Relaxed structures: Im-3m W(100) on P6/mmm TiB2(10-12)

2 cells of W(100) on 1 of TiB2(10-12), with [001] along [1-210]; the film is strained by −2.6% and −4.2% in the plane and +2.7% along its normal. The learned potential PET-MAD placed the film on the substrate, for up to three pairs of terminations. DFT then relaxed up to 6 Å on each side of the interface, with the rest of the substrate held and the rest of the film rigid, and the same atoms of each slab alone.

The interface (16 B, 8 Ti and 16 W atoms), relaxed in r2SCAN+rVV10:
40
Lattice="3.0264 0 0 0 6.1514 0 0 0 36" pbc="T T F"
B 0.001 4.304 6.512
B 1.514 5.074 6.799
Ti 1.513 2.868 7.216
B 1.513 0.475 7.623
B 3.026 1.223 8.054
Ti 0 5.091 8.611
B 0 2.712 9.042
B 1.512 3.469 9.494
Ti 1.513 1.142 9.944
B 1.513 4.961 10.413
B 3.026 5.706 10.866
Ti 0 3.369 11.318
B 0 1.047 11.785
B 1.513 1.791 12.241
Ti 1.513 5.615 12.687
B 1.513 3.282 13.16
B 0 4.022 13.603
Ti 0 1.706 14.078
B 0 5.494 14.511
B 1.513 0.099 14.942
Ti 1.513 3.921 15.463
B 1.513 1.607 15.876
B 0 2.362 16.409
Ti 0 0.048 16.706
W 1.514 1.899 18.187
W 1.514 4.76 18.349
W 0.001 0.282 19.869
W 0.001 3.366 19.97
W 1.514 1.823 21.527
W 1.514 4.921 21.557
W 0.001 0.303 23.168
W 0.001 3.376 23.168
W 1.514 1.84 24.795
W 1.514 4.915 24.795
W 0.001 0.302 26.397
W 0.001 3.378 26.397
W 1.517 1.841 28.061
W 1.517 4.916 28.061
W 0.01 0.301 29.554
W 0.01 3.376 29.554

The slab of P6/mmm TiB2(10-12) alone (16 B and 8 Ti atoms), relaxed in r2SCAN+rVV10:
24
Lattice="3.0264 0 0 0 6.1514 0 0 0 24" pbc="T T F"
B 0.001 4.304 6.904
B 1.514 5.074 7.191
Ti 1.513 2.868 7.609
B 1.513 0.475 8.015
B 3.026 1.223 8.447
Ti 0 5.091 9.004
B 0 2.712 9.434
B 1.512 3.469 9.887
Ti 1.513 1.142 10.337
B 1.513 4.961 10.805
B 3.026 5.706 11.259
Ti 0 3.369 11.71
B 0 1.041 12.177
B 1.513 1.785 12.623
Ti 1.513 5.603 13.1
B 1.513 3.267 13.55
B 0 4.01 14.005
Ti 0 1.677 14.442
B 0 5.499 14.944
B 1.513 0.103 15.398
Ti 1.513 3.906 15.82
B 1.513 1.635 16.405
B 0 2.343 16.678
Ti 0 0.055 17.093

The strained slab of Im-3m W(100) alone (16 W atoms), relaxed in r2SCAN+rVV10:
16
Lattice="3.0264 0 0 0 6.1514 0 0 0 25.6" pbc="T T F"
W 1.733 2.008 7.158
W 1.299 4.804 7.158
W 0.002 0.33 8.667
W 0.002 3.406 8.785
W 1.53 1.853 10.371
W 1.501 4.958 10.371
W 0.003 0.33 11.993
W 0.002 3.406 11.991
W 1.516 1.868 13.62
W 1.516 4.944 13.62
W 0.003 0.33 15.221
W 0.003 3.406 15.221
W 1.519 1.869 16.885
W 1.519 4.944 16.885
W 0.011 0.329 18.379
W 0.011 3.405 18.379

The interface (16 B, 8 Ti and 16 W atoms), relaxed in r2SCAN+rVV10:
40
Lattice="3.0264 0 0 0 6.1514 0 0 0 36" pbc="T T F"
Ti 3.025 0.588 6.545
B 0 4.386 6.982
B 1.514 5.12 7.23
Ti 1.512 2.854 7.839
B 1.513 0.482 8.264
B 3.026 1.237 8.721
Ti 0 5.062 9.225
B 0 2.721 9.668
B 1.513 3.473 10.104
Ti 1.513 1.133 10.564
B 1.513 4.958 11.031
B 0 5.7 11.477
Ti 0 3.367 11.943
B 0 1.031 12.393
B 1.513 1.782 12.841
Ti 1.513 5.6 13.332
B 1.513 3.274 13.768
B 0 4.018 14.235
Ti 0 1.658 14.64
B 0 5.511 15.199
B 1.513 0.097 15.645
Ti 1.513 3.95 16.029
B 1.514 1.645 16.503
B 0 2.375 16.68
W 0 0.24 17.53
W 0.001 3.431 18.48
W 1.514 5.03 19.831
W 1.514 1.8 19.879
W 0.001 0.34 21.526
W 0.001 3.424 21.534
W 1.514 1.882 23.13
W 1.514 4.957 23.127
W 0.001 0.343 24.761
W 0.001 3.419 24.761
W 1.515 1.881 26.363
W 1.515 4.957 26.363
W 0.005 0.344 28.026
W 0.005 3.42 28.026
W 1.523 1.88 29.52
W 1.523 4.955 29.52

The slab of P6/mmm TiB2(10-12) alone (16 B and 8 Ti atoms), relaxed in r2SCAN+rVV10:
24
Lattice="3.0264 0 0 0 6.1514 0 0 0 24" pbc="T T F"
Ti 3.025 0.588 6.904
B 0 4.386 7.34
B 1.514 5.12 7.589
Ti 1.512 2.854 8.197
B 1.513 0.482 8.623
B 3.026 1.237 9.08
Ti 0 5.062 9.583
B 0 2.721 10.027
B 1.513 3.473 10.463
Ti 1.513 1.133 10.922
B 1.513 4.958 11.389
B 0 5.7 11.835
Ti 0 3.371 12.302
B 0 1.033 12.761
B 1.513 1.78 13.21
Ti 1.513 5.599 13.687
B 1.513 3.276 14.134
B 0 4.031 14.597
Ti 0 1.653 15.011
B 0 5.513 15.571
B 1.513 0.113 15.999
Ti 1.513 3.891 16.413
B 1.513 1.679 16.791
B 0 2.432 17.092
